Relaxed surfaces of NiPt2Al (I4/mmm)

Miller indices refer to the conventional cell with roughly a = 3.9 Å, c = 7.0 Å. A slab's termination, or an adsorbate's site, needn't be the most stable one. Unless it was free, the lattice is the bulk crystal's, which may come from another functional.

A (112) slab (12 Al, 12 Ni and 24 Pt atoms), relaxed in r2SCAN+rVV10 with the first 16 atoms held:
48
Lattice="4.4718 0 0 0 11.0889 0 0 0 25.1081" pbc="T T F"
Pt 0.507 1.386 11.465
Ni 2.743 2.769 11.465
Pt 0.507 4.158 11.465
Al 2.743 5.54 11.465
Pt 0.507 6.931 11.465
Ni 2.743 8.313 11.465
Pt 0.507 9.703 11.465
Al 2.743 11.085 11.465
Ni 1.014 0.003 13.643
Pt 3.25 1.386 13.643
Al 1.014 2.776 13.643
Pt 3.25 4.158 13.643
Ni 1.014 5.548 13.643
Pt 3.25 6.931 13.643
Al 1.014 8.321 13.643
Pt 3.25 9.703 13.643
Ni 2.025 2.775 7.015
Ni 2.025 8.32 7.015
Al 2.017 0.008 7.081
Al 2.017 5.553 7.081
Pt 4.271 1.413 7.217
Pt 4.278 4.15 7.203
Pt 4.271 6.958 7.217
Pt 4.278 9.694 7.203
Pt 2.212 1.395 9.264
Al 4.448 2.78 9.332
Pt 2.221 4.153 9.267
Ni 4.464 5.539 9.317
Pt 2.212 6.939 9.264
Al 4.448 8.324 9.332
Pt 2.221 9.698 9.267
Ni 4.464 11.083 9.317
Pt 1.545 1.377 15.844
Ni 3.765 2.778 15.791
Pt 1.537 4.164 15.841
Al 3.781 5.537 15.776
Pt 1.545 6.922 15.844
Ni 3.765 8.322 15.791
Pt 1.537 9.708 15.841
Al 3.781 11.081 15.776
Pt 3.958 1.359 17.891
Pt 3.952 4.167 17.905
Pt 3.958 6.903 17.891
Pt 3.952 9.711 17.905
Al 1.741 2.764 18.027
Al 1.741 8.309 18.027
Ni 1.732 5.541 18.093
Ni 1.732 11.086 18.093

A (114) slab (16 Al, 16 Ni and 32 Pt atoms, net moment 1.5 μB), relaxed in r2SCAN+rVV10 with the first 20 atoms held:
64
Lattice="5.5607 0 0 0 13.116 0 0 0 26.0683" pbc="T T F"
Ni 0 5.637 11.555
Al 2.78 5.631 11.551
Al 0 12.189 11.551
Ni 2.78 12.195 11.555
Pt 1.39 3.527 12.294
Pt 4.171 3.527 12.294
Pt 1.39 10.085 12.294
Pt 4.171 10.085 12.294
Ni 0 1.417 13.032
Al 2.78 1.423 13.036
Al 0 7.981 13.036
Ni 2.78 7.975 13.032
Pt 1.39 5.871 13.774
Pt 4.171 5.871 13.774
Pt 1.39 12.429 13.774
Pt 4.171 12.429 13.774
Al 0 3.76 14.512
Ni 2.78 3.766 14.516
Ni 0 10.324 14.516
Al 2.78 10.318 14.512
Ni 2.78 11.446 7.215
Al 0 11.398 7.335
Pt 1.385 2.945 8.006
Pt 4.176 2.945 8.006
Pt 1.42 9.415 8.017
Pt 4.141 9.415 8.017
Ni 0 0.864 8.386
Al 2.78 0.972 8.589
Ni 2.78 7.337 8.554
Al 0 7.39 8.596
Pt 1.406 12.027 9.31
Pt 4.154 12.027 9.31
Pt 1.39 5.366 9.367
Pt 4.171 5.366 9.367
Al 0 3.241 10.072
Ni 2.78 3.272 10.071
Ni 0 9.895 10.103
Al 2.78 9.877 10.115
Pt 1.389 7.755 10.806
Pt 4.172 7.755 10.806
Pt 1.385 1.173 10.862
Pt 4.176 1.173 10.862
Pt 1.394 8.225 15.204
Pt 4.167 8.225 15.204
Pt 1.387 1.649 15.259
Pt 4.174 1.649 15.259
Ni 0 6.115 15.996
Al 2.78 6.165 15.998
Al 0 12.642 15.952
Ni 2.78 12.619 15.963
Pt 1.389 4.039 16.701
Pt 4.172 4.039 16.701
Pt 1.374 10.486 16.765
Pt 4.186 10.486 16.765
Al 2.78 2.021 17.466
Ni 0 2.079 17.518
Al 0 8.422 17.47
Ni 2.78 8.523 17.653
Pt 1.362 0.004 18.042
Pt 4.198 0.004 18.042
Pt 1.39 6.449 18.063
Pt 4.171 6.449 18.063
Al 2.78 11.151 18.727
Ni 0 11.101 18.846

A (312) slab (20 Al, 20 Ni and 40 Pt atoms), relaxed in r2SCAN+rVV10 with the first 32 atoms held:
80
Lattice="4.4718 0 0 0.4139 20.6507 0 0 0 24.7505" pbc="T T F"
Ni 1.014 2.282 10.624
Pt 0.507 4.862 10.621
Al 4.472 7.445 10.625
Pt 3.965 10.024 10.621
Ni 3.457 12.608 10.624
Pt 2.95 15.187 10.621
Al 2.443 17.77 10.625
Pt 1.936 20.35 10.621
Al 3.758 0.441 11.787
Pt 3.25 3.025 11.791
Ni 2.743 5.604 11.788
Pt 2.236 8.187 11.791
Al 1.729 10.767 11.787
Pt 1.221 13.35 11.791
Ni 0.714 15.929 11.788
Pt 4.679 18.513 11.791
Pt 1.522 1.188 12.96
Al 1.014 3.771 12.963
Pt 0.507 6.35 12.96
Ni 4.472 8.933 12.963
Pt 3.965 11.513 12.96
Al 3.457 14.096 12.963
Pt 2.95 16.676 12.96
Ni 2.443 19.259 12.963
Ni 3.758 1.93 14.126
Pt 3.25 4.513 14.129
Al 2.743 7.092 14.126
Pt 2.236 9.676 14.129
Ni 1.729 12.255 14.126
Pt 1.221 14.839 14.129
Al 0.714 17.418 14.126
Pt 4.679 20.001 14.129
Ni 2.726 2.543 7.205
Pt 1.303 10.268 7.25
Ni 0.697 12.868 7.205
Pt 3.746 20.593 7.25
Pt 2.293 5.113 7.296
Al 1.669 7.709 7.265
Pt 4.736 15.438 7.296
Al 4.112 18.035 7.265
Al 1.062 0.775 8.205
Pt 0.472 3.321 8.207
Ni 4.523 5.956 8.164
Pt 3.888 8.483 8.209
Al 3.505 11.1 8.205
Pt 2.915 13.647 8.207
Ni 2.494 16.281 8.164
Pt 1.859 18.808 8.209
Pt 3.289 1.51 9.485
Al 2.724 4.058 9.488
Pt 2.277 6.678 9.513
Ni 1.706 9.231 9.485
Pt 1.26 11.836 9.485
Al 0.695 14.383 9.488
Pt 4.72 17.003 9.513
Ni 4.148 19.556 9.485
Pt 0.466 7.86 15.238
Pt 2.909 18.185 15.238
Al 2.048 0.155 15.263
Pt 1.483 2.702 15.265
Ni 1.038 5.307 15.265
Al 4.491 10.48 15.263
Pt 3.926 13.027 15.265
Ni 3.48 15.632 15.265
Pt 4.3 0.891 16.543
Al 3.71 3.437 16.545
Pt 3.327 6.055 16.541
Pt 2.271 11.216 16.543
Al 1.681 13.763 16.545
Pt 1.298 16.38 16.541
Ni 2.692 8.582 16.586
Ni 0.663 18.907 16.586
Ni 2.046 1.669 17.545
Pt 1.44 4.27 17.501
Al 1.074 6.828 17.486
Pt 0.45 9.425 17.454
Ni 4.489 11.995 17.545
Pt 3.883 14.595 17.501
Al 3.517 17.153 17.486
Pt 2.893 19.75 17.454
